Relaxed structures: P-3m1 Zr5Te6(11-20) on Pnma Ni2Si(100)

1 cell of Zr5Te6(11-20) on 6 of Ni2Si(100), with [0001] along [010]; the film is strained by +3.8% and +2.9% in the plane and −2.9% along its normal. The learned potential PET-MAD placed the film on the substrate, for up to three pairs of terminations. DFT then relaxed up to 6 Å on each side of the interface, with the rest of the substrate held and the rest of the film rigid, and the same atoms of each slab alone.

The interface (120 Ni, 60 Si, 36 Te and 30 Zr atoms), relaxed in r2SCAN+rVV10:
246
Lattice="7.396 0 0 0 20.9884 0 0 0 35.84" pbc="T T F"
Ni 0.924 0.457 6.729
Ni 4.622 0.457 6.729
Ni 0.924 7.453 6.729
Ni 4.622 7.453 6.729
Ni 0.924 14.449 6.729
Ni 4.622 14.449 6.729
Si 0.924 2.733 6.813
Si 4.622 2.733 6.813
Si 0.924 9.729 6.813
Si 4.622 9.729 6.813
Si 0.924 16.725 6.813
Si 4.622 16.725 6.813
Si 2.773 6.284 7.193
Si 6.471 6.284 7.193
Si 2.773 13.28 7.193
Si 6.471 13.28 7.193
Si 2.773 20.276 7.193
Si 6.471 20.276 7.193
Ni 2.773 3.982 7.323
Ni 6.471 3.982 7.323
Ni 2.773 10.978 7.323
Ni 6.471 10.978 7.323
Ni 2.773 17.974 7.323
Ni 6.471 17.974 7.323
Ni 2.773 1.614 7.885
Ni 6.471 1.614 7.885
Ni 2.773 8.61 7.885
Ni 6.471 8.61 7.885
Ni 2.773 15.606 7.885
Ni 6.471 15.606 7.885
Ni 0.925 5.438 8.286
Ni 4.623 5.438 8.286
Ni 0.925 12.434 8.286
Ni 4.623 12.434 8.286
Ni 0.925 19.43 8.286
Ni 4.623 19.43 8.286
Si 0.926 0.747 9.046
Si 4.624 0.747 9.046
Si 0.926 7.743 9.046
Si 4.624 7.743 9.046
Si 0.926 14.739 9.046
Si 4.624 14.739 9.046
Ni 0.925 3.05 9.085
Ni 4.623 3.05 9.085
Ni 0.925 10.046 9.085
Ni 4.623 10.046 9.085
Ni 0.925 17.043 9.085
Ni 4.623 17.043 9.085
Si 2.775 4.261 9.592
Si 6.473 4.261 9.592
Si 2.775 11.257 9.592
Si 6.473 11.257 9.592
Si 2.775 18.253 9.592
Si 6.473 18.253 9.592
Ni 2.774 6.555 9.671
Ni 6.472 6.555 9.671
Ni 2.774 13.551 9.671
Ni 6.472 13.551 9.671
Ni 2.774 20.547 9.671
Ni 6.472 20.547 9.671
Ni 2.773 1.965 10.379
Ni 6.471 1.965 10.379
Ni 2.773 8.961 10.379
Ni 6.471 8.961 10.379
Ni 2.773 15.957 10.379
Ni 6.471 15.957 10.379
Ni 0.924 4.97 10.783
Ni 4.622 4.97 10.783
Ni 0.924 11.966 10.783
Ni 4.622 11.966 10.783
Ni 0.924 18.963 10.783
Ni 4.622 18.963 10.783
Ni 0.924 0.415 11.356
Ni 4.622 0.415 11.356
Ni 0.924 7.411 11.356
Ni 4.622 7.411 11.356
Ni 0.924 14.407 11.356
Ni 4.622 14.407 11.356
Si 0.924 2.7 11.562
Si 4.622 2.7 11.562
Si 0.924 9.696 11.562
Si 4.622 9.696 11.562
Si 0.924 16.692 11.562
Si 4.622 16.692 11.562
Si 2.773 6.198 11.966
Si 6.471 6.198 11.966
Si 2.773 13.194 11.966
Si 6.471 13.194 11.966
Si 2.773 20.19 11.966
Si 6.471 20.19 11.966
Ni 2.773 3.917 12.152
Ni 6.471 3.917 12.152
Ni 2.773 10.913 12.152
Ni 6.471 10.913 12.152
Ni 2.773 17.909 12.152
Ni 6.471 17.909 12.152
Ni 2.805 1.425 12.798
Ni 6.435 1.423 12.801
Ni 2.773 8.414 12.797
Ni 6.478 8.418 12.802
Ni 2.763 15.414 12.796
Ni 6.483 15.414 12.798
Ni 0.933 5.574 13.243
Ni 4.615 5.567 13.238
Ni 0.936 12.563 13.238
Ni 4.62 12.567 13.237
Ni 0.921 19.547 13.24
Ni 4.616 19.568 13.245
Ni 0.914 3.084 13.792
Ni 4.618 3.086 13.838
Ni 0.936 10.079 13.835
Ni 4.642 10.079 13.792
Ni 0.913 17.083 13.824
Ni 4.615 17.085 13.823
Si 0.923 0.801 13.953
Si 0.939 7.812 14.049
Si 4.616 7.807 14.049
Si 4.617 14.806 14.017
Si 4.615 0.821 14.106
Si 0.934 14.808 14.069
Si 2.764 4.3 14.424
Si 6.465 4.291 14.448
Si 2.793 11.294 14.421
Si 6.489 11.281 14.449
Si 2.76 18.294 14.443
Si 6.467 18.279 14.473
Ni 6.469 6.567 14.591
Ni 2.774 13.56 14.65
Ni 6.484 13.554 14.597
Ni 2.772 20.562 14.636
Ni 6.463 20.551 14.62
Ni 2.777 6.564 14.659
Ni 2.716 2.096 15.221
Ni 6.5 2.076 15.219
Ni 2.839 9.087 15.213
Ni 6.446 9.062 15.223
Ni 6.463 16.046 15.209
Ni 2.764 16.078 15.211
Ni 0.927 4.85 15.705
Ni 4.595 4.933 15.712
Ni 0.968 11.919 15.704
Ni 4.635 11.851 15.692
Ni 4.598 18.895 15.718
Ni 0.933 18.946 15.754
Ni 0.91 0.463 16.133
Ni 0.913 7.346 16.241
Ni 4.635 14.341 16.203
Ni 4.632 0.361 16.315
Ni 4.626 7.408 16.278
Ni 0.925 14.398 16.305
Si 4.609 2.636 16.433
Si 0.952 9.631 16.455
Si 0.899 16.689 16.519
Si 4.664 9.675 16.646
Si 4.614 16.628 16.562
Si 0.899 2.698 16.693
Si 6.452 6.099 16.804
Si 6.515 13.114 16.829
Si 2.778 13.199 16.946
Si 6.515 20.111 16.886
Si 2.756 20.21 16.918
Si 2.771 6.214 16.952
Ni 6.438 17.866 17.128
Ni 2.808 3.883 17.176
Ni 6.377 3.856 17.189
Ni 2.78 10.879 17.166
Ni 6.565 10.866 17.182
Ni 2.775 17.875 17.159
Ni 2.718 1.431 17.621
Ni 6.533 1.419 17.591
Ni 2.735 8.437 17.587
Ni 6.504 8.431 17.575
Ni 2.812 15.417 17.56
Ni 6.402 15.434 17.554
Ni 0.845 5.479 18.111
Ni 4.709 12.518 18.073
Ni 4.681 5.611 18.228
Ni 0.896 12.496 18.23
Ni 4.65 19.422 18.217
Ni 0.98 20.542 18.385
Zr 4.579 2.562 19.156
Zr 0.869 9.706 19.19
Zr 1.005 16.039 19.197
Zr 4.522 9.13 19.346
Zr 4.578 16.727 19.336
Zr 0.966 2.261 19.477
Te 6.649 7.009 19.587
Te 6.134 14.126 19.613
Te 2.382 18.692 19.567
Te 6.195 0.086 19.652
Te 2.702 4.677 19.653
Te 2.965 11.618 19.66
Zr 0.849 12.882 21.056
Te 6.367 3.529 21.337
Zr 4.592 6.09 21.31
Te 6.371 10.554 21.313
Te 2.776 15.187 21.303
Te 6.616 17.536 21.344
Zr 4.51 19.505 21.337
Te 2.92 1.238 21.403
Te 2.597 8.2 21.352
Zr 0.858 20.249 21.519
Zr 0.867 5.638 21.648
Zr 4.568 12.902 21.768
Te 6.167 0.155 23.324
Te 2.958 4.587 23.34
Te 6.447 7.15 23.326
Zr 4.543 9.391 23.337
Te 2.482 11.612 23.326
Te 6.658 14.179 23.32
Zr 4.576 16.41 23.279
Te 2.629 18.625 23.336
Zr 0.869 2.357 23.392
Zr 4.561 12.906 24.911
Zr 0.854 5.576 24.993
Zr 0.881 20.203 24.987
Te 2.911 1.24 25.196
Te 6.22 3.551 25.192
Te 2.552 8.209 25.187
Te 6.446 10.59 25.218
Te 2.664 15.197 25.224
Te 6.568 17.567 25.191
Zr 4.612 6.145 25.452
Zr 4.522 19.638 25.46
Zr 0.873 12.879 25.609
Zr 0.866 2.394 26.886
Zr 4.659 9.08 27.029
Zr 4.469 16.69 27.033
Te 6.523 0.098 27.207
Te 2.608 4.688 27.201
Te 6.852 7.115 27.195
Te 2.273 18.666 27.195
Zr 0.991 9.738 27.292
Te 3.089 11.736 27.263
Te 6.053 14.043 27.258
Zr 0.739 16.049 27.313
Zr 4.571 2.403 27.436
Zr 4.674 5.972 28.542
Zr 4.446 19.801 28.547
Zr 0.866 12.882 28.603
Te 2.72 1.119 29.177
Te 6.422 3.675 29.171
Te 2.962 8.203 29.199
Te 6.159 17.568 29.203
Te 6.582 10.573 29.275
Te 2.549 15.191 29.276

The strained slab of P-3m1 Zr5Te6(11-20) alone (36 Te and 30 Zr atoms), relaxed in r2SCAN+rVV10:
66
Lattice="7.396 0 0 0 20.9884 0 0 0 24" pbc="T T F"
Te 6.49 0.236 6.985
Te 2.732 4.498 7.014
Te 6.55 7.274 7.016
Te 2.885 11.512 6.97
Te 6.305 14.264 6.972
Te 2.648 18.524 6.992
Zr 4.593 2.325 7.551
Zr 0.86 16.329 7.56
Zr 0.828 9.6 7.67
Zr 4.574 9.237 7.893
Zr 4.517 16.411 7.915
Zr 0.866 2.398 7.963
Zr 0.887 12.832 8.751
Zr 4.562 19.686 8.936
Zr 4.614 6.205 9.024
Zr 0.894 5.515 9.241
Zr 0.872 20.195 9.207
Te 6.153 3.659 9.341
Te 2.442 8.07 9.33
Te 6.386 10.793 9.336
Zr 4.58 13.144 9.269
Te 6.616 17.69 9.314
Te 2.956 1.133 9.355
Te 2.487 15.128 9.38
Te 6.22 0.144 11.04
Te 2.6 11.669 10.974
Zr 4.608 16.266 11.026
Te 2.74 18.681 11.018
Zr 0.863 2.4 11.136
Te 2.941 4.63 11.064
Te 6.47 7.094 11.063
Zr 4.539 9.281 11.055
Te 6.642 14.118 11.057
Zr 4.565 12.893 12.67
Zr 0.886 20.19 12.746
Zr 0.858 5.562 12.752
Te 2.556 8.195 12.946
Te 2.916 1.226 12.955
Te 6.225 3.537 12.951
Te 6.451 10.576 12.977
Te 2.668 15.183 12.983
Te 6.572 17.553 12.95
Zr 4.616 6.131 13.211
Zr 4.526 19.624 13.22
Zr 0.878 12.866 13.368
Zr 0.87 2.38 14.645
Zr 4.664 9.066 14.788
Zr 4.473 16.677 14.793
Te 6.527 0.084 14.967
Te 2.612 4.674 14.961
Te 6.856 7.101 14.955
Te 3.093 11.723 15.022
Te 6.058 14.03 15.017
Te 2.277 18.652 14.954
Zr 0.996 9.724 15.052
Zr 0.744 16.035 15.072
Zr 4.576 2.389 15.195
Zr 4.678 5.959 16.301
Zr 4.45 19.787 16.306
Zr 0.87 12.868 16.362
Te 2.725 1.105 16.936
Te 6.426 3.662 16.93
Te 2.967 8.189 16.958
Te 6.587 10.559 17.034
Te 2.554 15.177 17.035
Te 6.164 17.554 16.962

The interface (120 Ni, 60 Si, 36 Te and 30 Zr atoms), relaxed in r2SCAN+rVV10:
246
Lattice="7.396 0 0 0 20.9884 0 0 0 36" pbc="T T F"
Ni 0.925 4.843 6.559
Ni 4.623 4.843 6.559
Ni 0.925 11.839 6.559
Ni 4.623 11.839 6.559
Ni 0.925 18.835 6.559
Ni 4.623 18.835 6.559
Ni 0.926 0.346 7.179
Ni 4.625 0.346 7.179
Si 0.927 2.627 7.212
Si 4.625 2.627 7.212
Ni 0.926 7.342 7.179
Ni 4.625 7.342 7.179
Si 0.927 9.623 7.212
Si 4.625 9.623 7.212
Ni 0.926 14.338 7.179
Ni 4.625 14.338 7.179
Si 0.927 16.619 7.212
Si 4.625 16.619 7.212
Si 2.776 6.073 7.264
Si 6.473 6.073 7.264
Si 2.776 13.069 7.264
Si 6.473 13.069 7.264
Si 2.776 20.065 7.264
Si 6.473 20.065 7.264
Ni 2.775 3.864 7.87
Ni 6.473 3.864 7.87
Ni 2.775 10.86 7.87
Ni 6.473 10.86 7.87
Ni 2.775 17.856 7.87
Ni 6.473 17.856 7.87
Ni 2.775 1.465 8.337
Ni 6.473 1.465 8.337
Ni 2.775 8.461 8.337
Ni 6.473 8.461 8.337
Ni 2.775 15.457 8.337
Ni 6.473 15.457 8.337
Ni 0.927 5.466 8.861
Ni 4.625 5.466 8.861
Ni 0.927 12.462 8.861
Ni 4.625 12.462 8.861
Ni 0.927 19.458 8.861
Ni 4.625 19.458 8.861
Si 0.927 0.732 9.54
Si 4.625 0.732 9.54
Ni 0.925 3.023 9.503
Ni 4.623 3.023 9.503
Si 0.927 7.728 9.54
Si 4.625 7.728 9.54
Ni 0.925 10.019 9.503
Ni 4.623 10.019 9.503
Si 0.927 14.725 9.54
Si 4.625 14.725 9.54
Ni 0.925 17.015 9.503
Ni 4.623 17.015 9.503
Si 2.775 4.254 10.102
Si 6.473 4.254 10.102
Si 2.775 11.25 10.102
Si 6.473 11.25 10.102
Si 2.775 18.246 10.102
Si 6.473 18.246 10.102
Ni 2.775 6.543 10.188
Ni 6.473 6.543 10.188
Ni 2.775 13.539 10.188
Ni 6.473 13.539 10.188
Ni 2.775 20.535 10.188
Ni 6.473 20.535 10.188
Ni 2.772 1.973 10.833
Ni 6.47 1.973 10.833
Ni 2.772 8.969 10.833
Ni 6.47 8.969 10.833
Ni 2.772 15.965 10.833
Ni 6.47 15.965 10.833
Ni 0.924 4.97 11.275
Ni 4.622 4.97 11.275
Ni 0.924 11.966 11.275
Ni 4.622 11.966 11.275
Ni 0.924 18.962 11.275
Ni 4.622 18.962 11.275
Ni 0.924 0.418 11.854
Ni 4.622 0.418 11.854
Ni 0.924 7.415 11.854
Ni 4.622 7.415 11.854
Ni 0.924 14.411 11.854
Ni 4.622 14.411 11.854
Si 0.924 2.7 12.041
Si 4.622 2.7 12.041
Si 0.924 9.696 12.041
Si 4.622 9.696 12.041
Si 0.924 16.692 12.041
Si 4.622 16.692 12.041
Si 2.773 6.198 12.444
Si 6.471 6.198 12.444
Si 2.773 13.194 12.444
Si 6.471 13.194 12.444
Si 2.773 20.19 12.444
Si 6.471 20.19 12.444
Ni 2.773 3.917 12.631
Ni 6.471 3.917 12.631
Ni 2.773 10.913 12.631
Ni 6.471 10.913 12.631
Ni 2.773 17.909 12.631
Ni 6.471 17.909 12.631
Ni 2.795 1.434 13.289
Ni 6.462 1.438 13.278
Ni 2.777 8.433 13.26
Ni 6.474 8.439 13.256
Ni 2.747 15.427 13.287
Ni 6.482 15.428 13.27
Ni 0.936 5.525 13.709
Ni 4.619 5.528 13.701
Ni 4.609 12.524 13.705
Ni 0.927 12.55 13.712
Ni 0.936 19.527 13.699
Ni 4.613 19.538 13.713
Ni 0.939 3.056 14.305
Ni 4.643 3.064 14.292
Ni 0.918 10.082 14.285
Ni 4.62 10.071 14.29
Ni 0.913 17.065 14.288
Ni 4.609 17.059 14.317
Si 0.941 0.791 14.476
Si 0.941 7.803 14.482
Si 4.616 7.799 14.481
Si 4.605 14.784 14.452
Si 4.619 0.802 14.568
Si 0.92 14.795 14.567
Si 2.794 4.249 14.935
Si 2.76 11.259 14.944
Si 2.763 18.25 14.941
Si 6.49 4.254 14.961
Ni 6.479 6.556 15.003
Si 6.47 11.266 14.959
Ni 6.457 13.547 15.035
Si 6.461 18.255 14.957
Ni 6.479 20.546 15.028
Ni 2.783 6.539 15.065
Ni 2.763 13.543 15.085
Ni 2.775 20.54 15.1
Ni 2.806 2.047 15.746
Ni 6.478 2.03 15.71
Ni 2.768 9.038 15.681
Ni 6.485 9.041 15.659
Ni 2.724 16.024 15.747
Ni 6.473 16.015 15.685
Ni 0.966 4.909 16.195
Ni 4.633 4.918 16.179
Ni 0.931 11.944 16.204
Ni 4.599 11.907 16.189
Ni 0.929 18.939 16.171
Ni 4.588 18.951 16.195
Ni 4.602 14.353 16.649
Ni 0.934 0.393 16.681
Ni 0.952 7.373 16.695
Ni 4.631 7.364 16.695
Ni 4.62 0.401 16.816
Ni 0.918 14.387 16.828
Si 4.645 9.608 17.148
Si 4.613 16.661 17.079
Si 4.683 2.618 17.21
Si 0.932 2.679 17.172
Si 6.494 6.167 17.221
Si 0.906 9.625 17.18
Si 0.864 16.593 17.194
Si 2.778 6.198 17.349
Si 6.452 13.157 17.269
Si 6.484 20.16 17.253
Si 2.745 13.184 17.364
Ni 6.483 17.906 17.436
Si 2.78 20.182 17.388
Ni 2.84 3.907 17.504
Ni 6.478 3.928 17.511
Ni 2.778 10.872 17.485
Ni 6.454 10.913 17.506
Ni 2.711 17.876 17.469
Ni 6.474 8.418 17.94
Ni 2.805 8.39 18.05
Ni 6.306 15.439 18.029
Ni 6.609 1.449 18.065
Ni 2.587 1.384 18.162
Ni 3.059 15.351 18.214
Zr 4.692 18.864 19.105
Zr 0.872 5.21 19.153
Zr 4.681 5.502 19.188
Zr 0.927 11.981 19.185
Zr 4.579 12.666 19.236
Zr 0.864 19.675 19.258
Te 2.912 3.121 19.899
Te 3.045 9.978 19.945
Te 2.441 17.105 19.884
Te 5.827 0.369 20.034
Te 6.683 7.552 20.136
Te 6.902 14.374 20.067
Zr 0.727 1.654 21.008
Zr 4.589 15.641 21.047
Te 6.414 4.133 21.429
Te 6.469 18.023 21.446
Te 2.831 6.39 21.537
Te 6.529 11.079 21.529
Te 2.723 13.415 21.504
Te 2.604 20.489 21.578
Zr 1.069 9.009 21.931
Zr 4.684 8.498 22.013
Zr 4.592 1.986 22.06
Zr 0.932 15.834 22.12
Te 6.611 0.56 23.527
Te 2.472 3.037 23.599
Zr 0.941 12.207 23.617
Te 6.241 14.463 23.601
Te 3.136 16.979 23.571
Zr 0.957 18.994 23.581
Zr 4.65 5.19 23.711
Te 6.785 7.38 23.683
Te 2.977 10.132 23.705
Zr 0.954 15.74 25.187
Zr 4.67 2.049 25.262
Zr 4.643 8.409 25.268
Te 6.701 4.074 25.472
Te 2.613 6.384 25.468
Te 6.341 11.043 25.463
Te 2.839 13.423 25.494
Te 6.453 18.031 25.499
Te 2.961 20.4 25.467
Zr 0.915 1.483 25.736
Zr 1.005 8.978 25.728
Zr 4.662 15.713 25.885
Zr 4.655 5.228 27.162
Zr 1.052 11.913 27.304
Zr 0.862 19.524 27.309
Te 6.062 0.511 27.47
Te 2.916 2.932 27.483
Te 6.397 7.521 27.477
Te 3.245 9.949 27.471
Te 6.878 14.57 27.539
Te 2.446 16.877 27.533
Zr 4.78 12.572 27.568
Zr 4.528 18.883 27.589
Zr 0.964 5.237 27.712
Zr 0.839 1.646 28.822
Zr 1.067 8.806 28.817
Zr 4.655 15.716 28.878
Te 2.815 6.509 29.447
Te 6.509 3.953 29.452
Te 6.751 11.036 29.474
Te 2.553 20.401 29.478
Te 2.975 13.406 29.551
Te 6.338 18.025 29.551

The interface (120 Ni, 60 Si, 36 Te and 30 Zr atoms), relaxed in r2SCAN+rVV10:
246
Lattice="7.396 0 0 0 20.9884 0 0 0 35.84" pbc="T T F"
Ni 2.776 1.722 6.536
Ni 6.474 1.722 6.536
Ni 2.776 8.718 6.536
Ni 6.474 8.718 6.536
Ni 2.776 15.714 6.536
Ni 6.474 15.714 6.536
Ni 0.926 4.984 6.821
Ni 4.624 4.984 6.821
Ni 0.926 11.98 6.821
Ni 4.624 11.98 6.821
Ni 0.926 18.977 6.821
Ni 4.624 18.977 6.821
Si 0.926 2.739 7.373
Si 4.624 2.739 7.373
Si 0.926 9.735 7.373
Si 4.624 9.735 7.373
Si 0.926 16.732 7.373
Si 4.624 16.732 7.373
Si 2.776 6.193 7.467
Si 6.473 6.193 7.467
Si 2.776 13.19 7.467
Si 6.473 13.19 7.467
Si 2.776 20.186 7.467
Si 6.473 20.186 7.467
Ni 0.926 0.436 7.586
Ni 4.624 0.436 7.586
Ni 0.926 7.432 7.586
Ni 4.624 7.432 7.586
Ni 0.926 14.429 7.586
Ni 4.624 14.429 7.586
Ni 2.776 3.917 8.077
Ni 6.474 3.917 8.077
Ni 2.776 10.914 8.077
Ni 6.474 10.914 8.077
Ni 2.776 17.91 8.077
Ni 6.474 17.91 8.077
Ni 2.775 1.501 8.853
Ni 6.473 1.501 8.853
Ni 2.775 8.497 8.853
Ni 6.473 8.497 8.853
Ni 2.775 15.493 8.853
Ni 6.473 15.493 8.853
Ni 0.927 5.511 9.178
Ni 4.625 5.511 9.178
Ni 0.927 12.507 9.178
Ni 4.625 12.507 9.178
Ni 0.927 19.503 9.178
Ni 4.625 19.503 9.178
Ni 0.925 3.04 9.739
Ni 4.623 3.04 9.739
Ni 0.925 10.037 9.739
Ni 4.623 10.037 9.739
Ni 0.925 17.033 9.739
Ni 4.623 17.033 9.739
Si 0.926 0.74 9.964
Si 4.624 0.74 9.964
Si 0.926 7.736 9.964
Si 4.624 7.736 9.964
Si 0.926 14.732 9.964
Si 4.624 14.732 9.964
Si 2.775 4.264 10.345
Si 6.473 4.264 10.345
Si 2.775 11.26 10.345
Si 6.473 11.26 10.345
Si 2.775 18.256 10.345
Si 6.473 18.256 10.345
Ni 2.775 6.542 10.598
Ni 6.473 6.542 10.598
Ni 2.775 13.538 10.598
Ni 6.473 13.538 10.598
Ni 2.775 20.534 10.598
Ni 6.473 20.534 10.598
Ni 2.772 2.028 11.221
Ni 6.47 2.028 11.221
Ni 2.772 9.024 11.221
Ni 6.47 9.024 11.221
Ni 2.772 16.02 11.221
Ni 6.47 16.02 11.221
Ni 0.924 4.943 11.607
Ni 4.622 4.943 11.607
Ni 0.924 11.939 11.607
Ni 4.622 11.939 11.607
Ni 0.924 18.936 11.607
Ni 4.622 18.936 11.607
Ni 0.924 0.418 12.237
Ni 4.622 0.418 12.237
Ni 0.924 7.415 12.237
Ni 4.622 7.415 12.237
Ni 0.924 14.411 12.237
Ni 4.622 14.411 12.237
Si 0.924 2.7 12.423
Si 4.622 2.7 12.423
Si 0.924 9.696 12.423
Si 4.622 9.696 12.423
Si 0.924 16.692 12.423
Si 4.622 16.692 12.423
Si 2.779 6.189 12.837
Si 6.47 6.189 12.828
Si 2.776 13.187 12.82
Si 6.468 13.185 12.84
Si 2.776 20.178 12.828
Si 6.468 20.18 12.834
Ni 2.775 3.906 13.041
Ni 6.474 3.91 13.036
Ni 2.773 10.905 13.031
Ni 6.472 10.901 13.039
Ni 2.774 17.896 13.035
Ni 6.472 17.901 13.035
Ni 2.76 1.42 13.669
Ni 6.491 1.432 13.665
Ni 2.767 8.424 13.668
Ni 6.481 8.407 13.675
Ni 2.77 15.404 13.691
Ni 6.472 15.425 13.675
Ni 0.919 5.56 14.039
Ni 0.949 12.554 14.037
Ni 0.933 19.548 14.035
Ni 4.64 5.545 14.064
Ni 4.594 12.549 14.058
Ni 4.609 19.522 14.062
Ni 0.926 3.065 14.692
Ni 4.63 3.062 14.685
Ni 0.933 10.056 14.692
Ni 4.621 10.051 14.681
Ni 4.628 17.05 14.685
Ni 0.923 17.061 14.691
Si 4.613 0.779 14.901
Si 0.945 0.779 14.969
Si 0.908 7.777 14.973
Si 4.642 7.773 14.952
Si 0.937 14.774 14.956
Si 4.595 14.763 14.982
Si 2.789 4.268 15.321
Si 6.463 4.263 15.32
Si 6.461 11.247 15.318
Si 2.787 11.259 15.311
Si 6.465 18.249 15.32
Si 2.788 18.255 15.322
Ni 2.782 6.569 15.426
Ni 6.462 13.558 15.406
Ni 6.465 20.558 15.409
Ni 2.79 20.536 15.519
Ni 6.466 6.534 15.552
Ni 2.767 13.54 15.594
Ni 2.856 2.002 16.127
Ni 6.401 2.016 16.148
Ni 6.415 8.984 16.137
Ni 2.856 8.999 16.151
Ni 2.871 16.037 16.175
Ni 6.349 15.965 16.169
Ni 0.916 5.038 16.445
Ni 0.923 12.022 16.435
Ni 0.946 19.045 16.444
Ni 4.625 4.982 16.533
Ni 4.637 11.991 16.498
Ni 4.616 18.976 16.546
Si 0.946 2.695 17.091
Si 0.922 9.71 17.14
Si 0.933 16.682 17.064
Ni 4.648 0.476 17.171
Ni 4.613 7.422 17.237
Ni 0.859 14.433 17.234
Ni 0.942 0.441 17.258
Ni 0.954 7.443 17.256
Ni 4.559 14.402 17.29
Si 4.608 9.756 17.517
Si 4.651 2.788 17.555
Si 2.734 6.127 17.642
Si 6.497 13.086 17.613
Si 4.607 16.796 17.597
Si 6.505 20.166 17.635
Ni 2.72 3.89 17.739
Ni 6.511 10.869 17.733
Ni 6.559 17.919 17.721
Ni 2.72 10.923 17.787
Si 2.768 20.121 17.828
Ni 6.577 3.903 17.867
Si 6.576 6.106 17.862
Si 2.564 13.123 17.913
Ni 2.677 17.907 17.913
Zr 6.515 15.531 19.113
Zr 6.64 1.659 19.176
Zr 6.379 8.369 19.221
Zr 2.596 8.747 19.213
Zr 2.914 1.375 19.251
Zr 2.741 15.499 19.25
Te 0.754 17.799 19.678
Te 1.337 3.738 19.791
Te 4.812 13.441 19.821
Te 4.209 6.518 19.917
Te 0.304 10.785 19.888
Te 5.146 20.432 19.982
Zr 6.481 5.129 20.778
Zr 2.605 12.114 20.787
Zr 2.896 19.109 20.898
Te 1.075 0.369 21.42
Te 4.678 2.825 21.385
Te 0.877 7.398 21.415
Te 4.409 9.878 21.405
Te 0.917 14.501 21.414
Te 4.64 16.708 21.384
Zr 6.452 12.367 21.927
Zr 6.482 18.835 21.913
Zr 2.786 5.083 21.975
Te 0.615 3.86 23.419
Te 4.929 6.371 23.444
Te 1.061 10.927 23.376
Te 4.307 13.418 23.449
Te 1.253 17.813 23.421
Te 4.507 20.297 23.398
Zr 2.779 1.803 23.459
Zr 2.781 8.428 23.489
Zr 6.471 15.611 23.582
Zr 2.773 5.133 25.038
Zr 6.49 12.43 25.113
Zr 6.463 18.791 25.119
Te 0.764 0.436 25.314
Te 4.659 2.817 25.345
Te 4.781 9.793 25.318
Te 1.124 14.455 25.323
Te 4.433 16.766 25.319
Te 0.877 7.424 25.35
Zr 2.735 11.865 25.587
Zr 2.824 19.36 25.579
Zr 6.482 5.106 25.736
Zr 6.474 15.609 27.013
Zr 2.872 1.307 27.155
Zr 2.681 8.917 27.16
Te 0.486 10.893 27.321
Te 4.735 13.313 27.334
Te 0.821 17.903 27.328
Te 5.065 20.331 27.322
Zr 6.6 1.965 27.419
Te 1.301 3.963 27.39
Te 4.266 6.27 27.384
Zr 6.348 8.276 27.44
Zr 2.784 15.619 27.563
Zr 6.474 5.109 28.729
Zr 2.659 12.028 28.674
Zr 2.887 19.188 28.668
Te 1.175 0.43 29.326
Te 4.372 9.795 29.329
Te 0.933 14.334 29.303
Te 4.635 16.891 29.298
Te 4.795 2.8 29.402
Te 0.762 7.418 29.402
